Relaxed structures from a DFT study of an O vacancy in amorphous In-Ga-Zn oxide (In:Ga:Zn = 5:1:3)

They can include metastable forms and reference structures, such as a clean host or a free molecule. Learned potentials proposed many of the starting structures, and made any amorphous part.

A periodic cell (Ga8In40O95Zn24), relaxed in HSE06:
167
Lattice="12.8931 0 0 0 12.8931 0 0 0 12.8931" pbc="T T T"
O 3.776 4.072 0.047
In 9.736 8.431 0.061
Zn 10.785 12.324 0.109
In 5.71 10.309 0.16
In 6.389 6.884 0.278
Zn 2.678 5.713 0.442
O 11.453 1.323 0.545
In 1.17 10.117 0.472
O 4.661 12.01 0.552
O 8.807 12.587 0.633
O 1.313 2.354 0.717
Zn 0.292 4.041 0.714
O 4.274 6.982 0.675
O 5.989 1.957 0.986
O 12.264 11.464 1.017
In 0.451 0.517 1.096
O 1.995 12.011 1.08
O 6.94 4.855 1.209
O 8.23 7.285 1.153
Zn 7.909 1.389 1.255
In 3.306 2.385 1.292
O 9.339 2.825 1.336
In 9.114 5.001 1.366
O 0.927 5.828 1.404
O 7.201 10.233 1.596
Zn 0.936 7.802 1.771
O 4.552 9.628 1.865
O 10.534 6.383 2.029
O 9.984 9.444 1.974
In 8.831 11.318 2.267
Ga 4.203 7.85 2.351
Zn 11.837 9.94 2.373
In 3.737 11.813 2.381
In 10.955 1.925 2.513
O 12.171 3.752 2.486
O 3.825 0.986 2.753
O 2.654 3.62 2.919
O 2.49 7.808 2.964
O 7.372 1.004 3.145
Zn 5.588 1.647 3.057
O 5.369 6.605 3.124
In 9.177 7.658 3.103
O 0.122 1.095 3.172
In 12.146 5.838 3.186
O 12.485 8.016 3.249
O 9.957 0.047 3.278
In 6.604 4.993 3.282
In 6.231 9.827 3.391
O 8.614 5.29 3.472
In 0.864 3.136 3.715
O 2.346 11.21 3.927
O 5.488 3.418 3.985
O 5.245 11.62 4
O 7.41 8.216 4.223
O 11.989 10.8 4.157
O 8.196 10.885 4.227
Zn 3.732 4.298 4.263
O 4.638 8.747 4.306
Zn 2.795 9.368 4.291
Ga 8.632 1.429 4.366
O 10.223 2.439 4.408
O 0.886 5.351 4.519
In 0.55 12.371 4.465
Zn 2.113 6.803 4.602
O 10.152 8.269 4.946
Ga 5.391 7.17 4.997
In 9.412 4.27 5.113
O 11.196 5.317 5.124
In 10.269 11.915 5.088
In 12.272 8.794 5.195
O 3.788 6.056 5.308
Zn 6.768 12.158 5.284
O 7.858 2.88 5.482
O 6.529 5.597 5.465
O 1.515 8.482 5.503
In 3.695 12.078 5.473
O 2.008 0.347 5.694
O 8.483 0.218 5.782
O 0.698 2.965 5.816
In 8.37 9.33 5.763
O 11.942 0.032 5.968
In 5.959 3.604 6.143
O 3.741 3.514 6.165
O 5.25 0.248 6.284
Zn 10.2 6.83 6.347
Zn 2.431 2.076 6.467
In 0.102 5.271 6.497
O 3.694 10.28 6.562
In 11.991 2.034 6.687
O 5.752 7.942 6.704
O 6.854 10.653 6.706
O 9.662 10.77 6.734
O 12.64 10.087 6.838
Ga 3.566 5.207 6.995
O 9.065 5.287 6.977
O 12.039 7.15 6.968
Zn 8.243 1.648 7.131
Ga 5.33 9.671 7.209
In 7.175 6.443 7.323
In 1.798 9.579 7.255
O 8.697 8.008 7.375
O 10.114 2.25 7.474
O 1.946 5.79 7.549
Zn 12.7 11.998 7.645
O 6.358 2.317 7.742
O 5.254 5.17 7.811
Ga 5.002 1.003 7.929
Zn 10.999 10.029 7.88
Zn 8.276 11.635 7.907
O 12.161 4.059 8.055
O 3.223 1.413 8.156
O 1.582 11.443 8.381
O 12.664 1.074 8.473
In 9.981 4.075 8.549
O 8.498 0.521 8.82
Zn 11.648 7.169 8.868
O 2.016 8.634 9.032
O 5.247 9.882 9.041
O 11.334 11.612 9.122
In 1.716 0.532 9.288
In 10.596 0.717 9.299
O 7.079 6.987 9.334
O 10.753 8.837 9.341
O 8.088 3.975 9.445
O 5.7 0.37 9.487
In 8.665 8.597 9.453
In 2.174 6.568 9.611
O 8.08 10.621 9.62
In 7.075 2.098 9.822
O 10.374 5.793 9.787
Zn 6.077 11.413 9.79
O 3.048 4.672 9.895
In 5.096 5.226 9.905
In 12.768 3.399 9.977
Zn 5.669 8.284 9.998
O 0.107 6.615 10.081
O 10.783 2.687 10.208
O 4.179 7.1 10.211
In 1.922 10.307 10.242
O 1.458 2.27 10.41
O 5.366 3.198 10.609
Zn 11.385 10.282 10.621
In 8.313 5.684 10.672
O 1.764 12.249 10.963
In 3.251 3.002 11.094
O 10.082 0.283 11.289
O 8.713 7.675 11.312
O 0.197 9.575 11.339
In 8.567 11.755 11.441
Ga 11.17 5.645 11.511
O 6.419 5.489 11.592
Ga 0.258 7.705 11.596
O 6.534 11.824 11.681
O 7.775 2.2 11.82
O 12.442 4.364 11.811
O 1.955 7.055 11.908
Zn 3.681 8.101 11.967
O 5.843 8.583 11.968
O 2.993 9.942 12.009
O 10.035 10.36 12.034
In 9.905 2.386 12.132
O 9.621 4.782 12.213
O 3.795 1.35 12.25
O 11.485 7.295 12.308
Zn 3.066 12.405 12.318
Zn 5.622 0.547 12.53
In 6.12 3.597 12.601
